Relaxed structures: C2/m Al2O3(100) on Pnnm RuP2(101)

2 cells of Al2O3(100) on 1 of RuP2(101), with [001] along [10-1]; the film is strained by +4.6% and +1.5% in the plane and −3.3% along its normal. The learned potential PET-MAD placed the film on the substrate, for up to three pairs of terminations. DFT then relaxed up to 6 Å on each side of the interface, with the rest of the substrate held and the rest of the film rigid, and the same atoms of each slab alone.

The interface (32 Al, 48 O, 36 P and 18 Ru atoms), relaxed in r2SCAN+rVV10:
134
Lattice="5.8654 0 0 0 5.8914 0 0 0 57.6" pbc="T T F"
P 4.821 3.719 7.261
P 1.887 5.123 7.256
Ru 2.664 3.01 7.666
Ru 5.599 5.83 7.664
P 3.401 0.756 7.771
P 0.467 2.193 7.773
P 3.39 3.682 9.665
P 0.46 5.158 9.665
Ru 4.109 0.007 10.091
Ru 1.174 2.941 10.091
P 1.914 0.751 10.464
P 4.843 2.196 10.465
P 1.951 3.69 12.162
P 4.884 5.147 12.162
Ru 2.672 0 12.57
Ru 5.605 2.946 12.57
P 0.46 0.744 12.978
P 3.392 2.201 12.978
P 0.528 3.69 14.676
P 3.461 5.147 14.676
Ru 1.249 0 15.084
Ru 4.182 2.946 15.084
P 4.902 0.744 15.492
P 1.97 2.201 15.492
P 4.971 3.69 17.191
P 2.038 5.147 17.191
Ru 5.692 0 17.598
Ru 2.759 2.946 17.598
P 3.479 0.744 18.006
P 0.547 2.201 18.006
P 3.548 3.69 19.705
P 0.615 5.147 19.705
Ru 4.269 0 20.113
Ru 1.336 2.946 20.113
P 2.057 0.744 20.52
P 4.989 2.201 20.52
P 2.125 3.69 22.219
P 5.058 5.147 22.219
Ru 2.846 0 22.627
Ru 5.779 2.946 22.627
P 0.634 0.744 23.034
P 3.566 2.201 23.034
P 0.691 3.691 24.731
P 3.632 5.129 24.71
Ru 4.355 2.952 25.134
Ru 1.433 5.875 25.143
P 5.075 0.732 25.525
P 2.138 2.202 25.557
P 5.083 3.708 27.327
P 2.145 5.12 27.309
Ru 5.808 0.058 27.581
Ru 2.903 2.892 27.607
P 3.658 0.758 27.867
P 0.711 2.169 27.855
O 2.871 3.212 30.185
O 0.326 0.2 30.295
O 2.848 0.242 30.255
Al 1.57 1.723 30.412
O 0.341 3.218 30.36
Al 1.583 4.662 30.47
Al 4.515 0.235 31.002
Al 4.518 3.196 30.996
O 4.5 1.717 31.963
O 4.483 4.66 31.983
O 1.632 1.718 32.249
O 1.644 4.661 32.282
Al 1.592 0.251 33.214
Al 1.585 3.183 33.217
Al 4.608 1.718 33.826
Al 4.611 4.663 33.831
O 5.819 0.248 33.914
O 5.816 3.188 33.92
O 3.23 0.247 34.005
O 3.227 3.182 34.005
O 4.449 1.719 35.735
O 4.449 4.665 35.735
O 1.838 1.709 35.825
O 1.838 4.654 35.825
Al 3.054 0.236 35.892
Al 3.054 3.182 35.892
Al 0.208 1.707 36.559
Al 0.208 4.653 36.559
O 0.152 0.235 37.519
O 0.152 3.181 37.519
O 3.162 0.245 37.73
O 3.162 3.19 37.73
Al 3.108 1.718 38.69
Al 3.108 4.664 38.69
Al 0.26 0.241 39.356
O 1.476 1.715 39.421
Al 0.26 3.187 39.356
O 1.476 4.661 39.421
O 4.731 1.709 39.514
O 4.731 4.655 39.514
O 0.073 0.246 41.247
O 0.073 3.192 41.247
O 3.328 0.236 41.337
O 3.328 3.182 41.337
Al 4.545 1.709 41.404
Al 4.545 4.655 41.404
Al 1.698 0.235 42.071
Al 1.698 3.18 42.071
O 1.642 1.708 43.03
O 1.642 4.654 43.03
O 4.652 1.718 43.242
O 4.652 4.663 43.242
Al 4.598 0.245 44.201
Al 4.598 3.191 44.201
O 2.966 0.242 44.932
Al 1.75 1.714 44.868
O 2.966 3.188 44.932
Al 1.75 4.66 44.868
O 0.355 0.236 45.025
O 0.355 3.182 45.025
O 1.573 1.713 46.752
O 4.854 1.709 46.822
O 1.573 4.658 46.752
O 4.854 4.655 46.822
Al 0.191 0.237 46.939
Al 0.191 3.182 46.939
Al 3.219 1.71 47.519
Al 3.219 4.656 47.519
O 3.185 0.237 48.464
O 3.185 3.183 48.464
O 0.286 0.235 48.802
O 0.286 3.181 48.802
Al 0.273 1.708 49.789
Al 0.273 4.654 49.789
Al 3.198 0.237 50.273
Al 3.198 3.183 50.273
O 1.951 1.709 50.526
O 4.455 1.708 50.513
O 1.951 4.654 50.526
O 4.455 4.654 50.513

The strained slab of C2/m Al2O3(100) alone (32 Al and 48 O atoms), relaxed in r2SCAN+rVV10:
80
Lattice="5.8654 0 0 0 5.8914 0 0 0 33.6" pbc="T T F"
O 0.415 0.2 6.675
O 2.924 0.2 6.657
O 0.415 3.146 6.674
O 2.924 3.146 6.657
Al 1.673 1.673 6.907
Al 1.674 4.618 6.907
Al 4.599 0.2 7.394
Al 4.599 3.146 7.394
O 4.587 1.673 8.382
O 4.587 4.619 8.382
O 1.692 1.673 8.715
O 1.692 4.619 8.715
Al 1.656 0.2 9.662
Al 1.656 3.146 9.662
Al 4.681 1.673 10.244
Al 4.681 4.619 10.244
O 0.019 0.201 10.351
O 3.304 0.198 10.423
O 0.019 3.146 10.352
O 3.304 3.144 10.423
O 1.907 1.666 12.245
O 4.518 1.676 12.155
O 1.907 4.612 12.245
O 4.518 4.622 12.155
Al 3.123 0.193 12.312
Al 3.123 3.139 12.312
Al 0.277 1.665 12.979
Al 0.277 4.61 12.979
O 0.221 0.192 13.939
O 0.221 3.138 13.939
O 3.231 0.202 14.15
O 3.231 3.148 14.15
Al 3.177 1.675 15.11
Al 3.177 4.621 15.11
Al 0.329 0.199 15.776
O 1.544 1.672 15.841
Al 0.329 3.144 15.776
O 1.544 4.618 15.841
O 4.8 1.666 15.934
O 4.8 4.612 15.934
O 0.142 0.204 17.667
O 0.142 3.149 17.667
O 3.397 0.193 17.757
Al 4.614 1.666 17.824
O 3.397 3.139 17.757
Al 4.614 4.612 17.824
Al 1.767 0.192 18.491
Al 1.767 3.138 18.491
O 1.711 1.665 19.45
O 1.711 4.611 19.45
O 4.721 1.675 19.662
O 4.721 4.621 19.662
Al 4.667 0.203 20.621
Al 4.667 3.148 20.621
Al 1.819 1.671 21.288
Al 1.819 4.617 21.288
O 0.424 0.194 21.445
O 3.035 0.199 21.352
O 0.424 3.139 21.445
O 3.035 3.145 21.352
O 1.642 1.67 23.172
O 4.923 1.667 23.242
O 1.642 4.615 23.172
O 4.923 4.612 23.242
Al 0.26 0.194 23.359
Al 0.26 3.14 23.359
Al 3.288 1.667 23.939
Al 3.288 4.613 23.939
O 3.254 0.195 24.884
O 3.254 3.141 24.884
O 0.355 0.193 25.222
O 0.355 3.138 25.222
Al 0.342 1.666 26.209
Al 0.342 4.612 26.209
Al 3.267 0.195 26.693
Al 3.267 3.14 26.693
O 2.02 1.666 26.946
O 4.523 1.665 26.933
O 2.02 4.612 26.946
O 4.523 4.611 26.933
